Relaxed structures: C2/m NbSb2(20-1) on I4/mmm NbGa3(101)

2 cells of NbSb2(20-1) on 3 of NbGa3(101), with [010] along [1-3-1]; the film is strained by +4.1% and −3.4% in the plane and +0.2% along its normal. The learned potential PET-MAD placed the film on the substrate, for up to three pairs of terminations. DFT then relaxed up to 6 Å on each side of the interface, with the rest of the substrate held and the rest of the film rigid, and the same atoms of each slab alone.

The interface (36 Ga, 24 Nb and 24 Sb atoms), relaxed in r2SCAN+rVV10:
84
Lattice="5.6684 4.738 0 -5.6684 4.738 0 0 0 40.96" pbc="T T F"
Ga -1.885 3.712 6.648
Ga 1.894 3.712 6.648
Ga 0.005 8.45 6.648
Ga 0.001 2.054 7.297
Ga -1.888 6.792 7.297
Ga 1.891 6.792 7.297
Nb -3.777 4.943 8.258
Nb 0.002 4.943 8.258
Nb 3.781 4.943 8.258
Ga -1.888 2.938 9.188
Ga 1.891 2.938 9.188
Ga 0.001 7.676 9.188
Ga 0.002 0.954 9.979
Ga -1.888 5.692 9.979
Ga 1.891 5.692 9.979
Ga -3.779 3.715 10.873
Ga 0 3.715 10.873
Ga 3.779 3.715 10.873
Nb -1.889 1.724 11.742
Nb 1.889 1.724 11.742
Nb 0 6.462 11.742
Ga -1.89 4.47 12.609
Ga 1.889 4.47 12.609
Ga 0 9.208 12.609
Ga 0 2.478 13.475
Ga -1.889 7.216 13.475
Ga 1.89 7.215 13.475
Ga 3.787 5.223 14.334
Ga -3.79 5.213 14.358
Ga -0.014 5.215 14.353
Nb -1.887 3.245 15.195
Nb 1.881 3.225 15.186
Nb 0.011 7.968 15.186
Ga 1.891 5.986 16.046
Ga -0.004 1.263 16.097
Ga -1.933 5.995 16.085
Ga 3.769 4.005 16.865
Ga -3.75 3.938 17.007
Ga -0.005 3.964 16.965
Ga -0.011 6.653 17.748
Ga -1.945 1.94 17.861
Ga 1.835 1.912 17.92
Nb 1.923 4.654 18.616
Nb 5.637 4.725 18.563
Nb -1.87 4.782 18.727
Ga -1.813 7.573 19.324
Ga -0.165 2.857 19.451
Ga 1.686 7.209 19.509
Sb -0.955 0.838 21.198
Sb -3.416 4.385 21.215
Sb 1.87 3.487 21.283
Sb -0.634 6.445 21.41
Nb 2.069 6.168 22.094
Nb -0.814 3.655 22.152
Nb 0.96 1.421 23.259
Nb 3.786 3.746 23.322
Sb 0.806 8.036 23.849
Sb -2.053 5.626 23.876
Sb -1.698 1.855 24.246
Sb 1.12 4.253 24.254
Sb 0.866 1.561 26.241
Sb 3.7 3.93 26.241
Sb -1.613 4.899 26.562
Sb 1.222 7.268 26.562
Nb -1.783 2.039 27.199
Nb 1.052 4.408 27.199
Nb -2.903 6.777 28.353
Nb -0.069 9.146 28.353
Sb -3.071 3.921 28.986
Sb -0.236 6.29 28.986
Sb 0.117 2.513 29.314
Sb 2.951 4.882 29.314
Sb -2.981 6.944 31.273
Sb -0.147 9.313 31.273
Sb -2.64 3.138 31.675
Sb 0.194 5.507 31.675
Nb 0.044 2.679 32.232
Nb 2.878 5.048 32.232
Nb -3.937 5.075 33.314
Nb -1.103 7.444 33.314
Sb -1.262 4.583 34.15
Sb 1.572 6.952 34.15
Sb -0.858 0.763 34.391
Sb 1.976 3.132 34.391

The strained slab of C2/m NbSb2(20-1) alone (12 Nb and 24 Sb atoms), relaxed in r2SCAN+rVV10:
36
Lattice="5.6684 4.738 0 -5.6684 4.738 0 0 0 26.88" pbc="T T F"
Sb -1.017 0.963 6.873
Sb 1.817 3.332 6.873
Sb -3.45 4.21 7.029
Sb -0.616 6.579 7.029
Nb -0.779 3.733 7.871
Nb 2.055 6.102 7.871
Nb 0.89 1.434 8.954
Nb 3.724 3.803 8.954
Sb -2.087 5.682 9.457
Sb 0.747 8.051 9.457
Sb -1.746 1.875 9.931
Sb 1.089 4.244 9.931
Sb 0.826 1.582 11.91
Sb 3.66 3.951 11.91
Sb -1.652 4.92 12.231
Sb 1.182 7.289 12.231
Nb -1.823 2.06 12.868
Nb 1.012 4.429 12.868
Nb -2.943 6.798 14.022
Nb -0.109 9.167 14.022
Sb -3.111 3.942 14.654
Sb -0.276 6.311 14.654
Sb 0.077 2.534 14.983
Sb 2.911 4.903 14.983
Sb 2.648 2.226 16.942
Sb 5.482 4.595 16.942
Sb -2.68 3.159 17.344
Sb 0.154 5.527 17.344
Nb 0.004 2.699 17.901
Nb 2.838 5.068 17.901
Nb -3.977 5.095 18.982
Nb -1.143 7.464 18.982
Sb -1.302 4.604 19.818
Sb 1.532 6.973 19.818
Sb -0.898 0.783 20.059
Sb 1.937 3.152 20.059

The interface (36 Ga, 24 Nb and 24 Sb atoms), relaxed in r2SCAN+rVV10:
84
Lattice="5.6684 4.738 0 -5.6684 4.738 0 0 0 43.2" pbc="T T F"
Ga 0.001 0.602 7.533
Ga -1.889 5.34 7.533
Ga 1.89 5.34 7.533
Nb -3.777 3.519 8.472
Nb 0.001 3.519 8.472
Nb 3.78 3.519 8.472
Ga -1.887 1.581 9.031
Ga 1.892 1.581 9.031
Ga 0.003 6.319 9.031
Ga -1.887 4.323 10.127
Ga 1.892 4.323 10.127
Ga 0.003 9.061 10.127
Ga 0 2.233 10.954
Ga -1.889 6.971 10.954
Ga 1.889 6.971 10.954
Nb -3.779 4.956 11.893
Nb 0 4.956 11.893
Nb 3.779 4.956 11.893
Ga -1.89 2.963 12.717
Ga 1.889 2.963 12.717
Ga 0 7.701 12.717
Ga 0 0.971 13.584
Ga -1.889 5.708 13.584
Ga 1.89 5.708 13.584
Ga -3.779 3.716 14.45
Ga 0 3.716 14.45
Ga 3.779 3.716 14.45
Nb -1.9 1.731 15.309
Nb 1.897 1.744 15.301
Nb -0.005 6.466 15.321
Ga -1.858 4.491 16.191
Ga 1.882 4.46 16.215
Ga -0.002 9.225 16.207
Ga 0.023 2.516 17.015
Ga -1.886 7.149 17.1
Ga 1.857 7.12 17.069
Ga -3.708 5.175 17.936
Ga 3.727 5.189 17.937
Ga 0.067 5.141 18.15
Nb -1.922 3.212 18.638
Nb 0.007 7.976 18.729
Nb 1.899 3.151 18.817
Ga 0.03 1.193 19.43
Ga -1.701 5.916 19.795
Ga 1.899 6.154 19.843
Ga 3.653 4.05 20.504
Ga -3.769 4.217 20.713
Ga -1.198 2.804 21.056
Sb 1.627 2.783 22.423
Sb -1.152 5.314 22.534
Sb 2.069 6.664 22.662
Sb 4.9 4.405 22.776
Nb -3.764 4.757 23.467
Nb -0.965 2.494 23.596
Nb 0.802 4.801 24.579
Nb -2.063 7.184 24.575
Sb 3.443 5.277 25.213
Sb 0.627 7.622 25.2
Sb 0.998 1.976 25.577
Sb -1.858 4.374 25.593
Sb 0.715 4.638 27.575
Sb -2.119 7.007 27.575
Sb 3.905 6.039 27.896
Sb 1.071 8.408 27.896
Nb 0.901 1.792 28.532
Nb -1.933 4.161 28.532
Nb 2.614 4.16 29.686
Nb -0.22 6.529 29.686
Sb 5.281 4.648 30.319
Sb 2.447 7.017 30.319
Sb -0.034 3.686 30.648
Sb -2.868 6.055 30.648
Sb 2.537 3.994 32.607
Sb -0.297 6.363 32.607
Sb 0.044 0.693 33.008
Sb -2.791 3.062 33.008
Nb -0.107 3.521 33.565
Nb -2.941 5.89 33.565
Nb 1.58 5.863 34.647
Nb -1.254 8.232 34.647
Sb -1.413 1.617 35.483
Sb -4.247 3.986 35.483
Sb 1.826 3.068 35.724
Sb -1.008 5.437 35.724
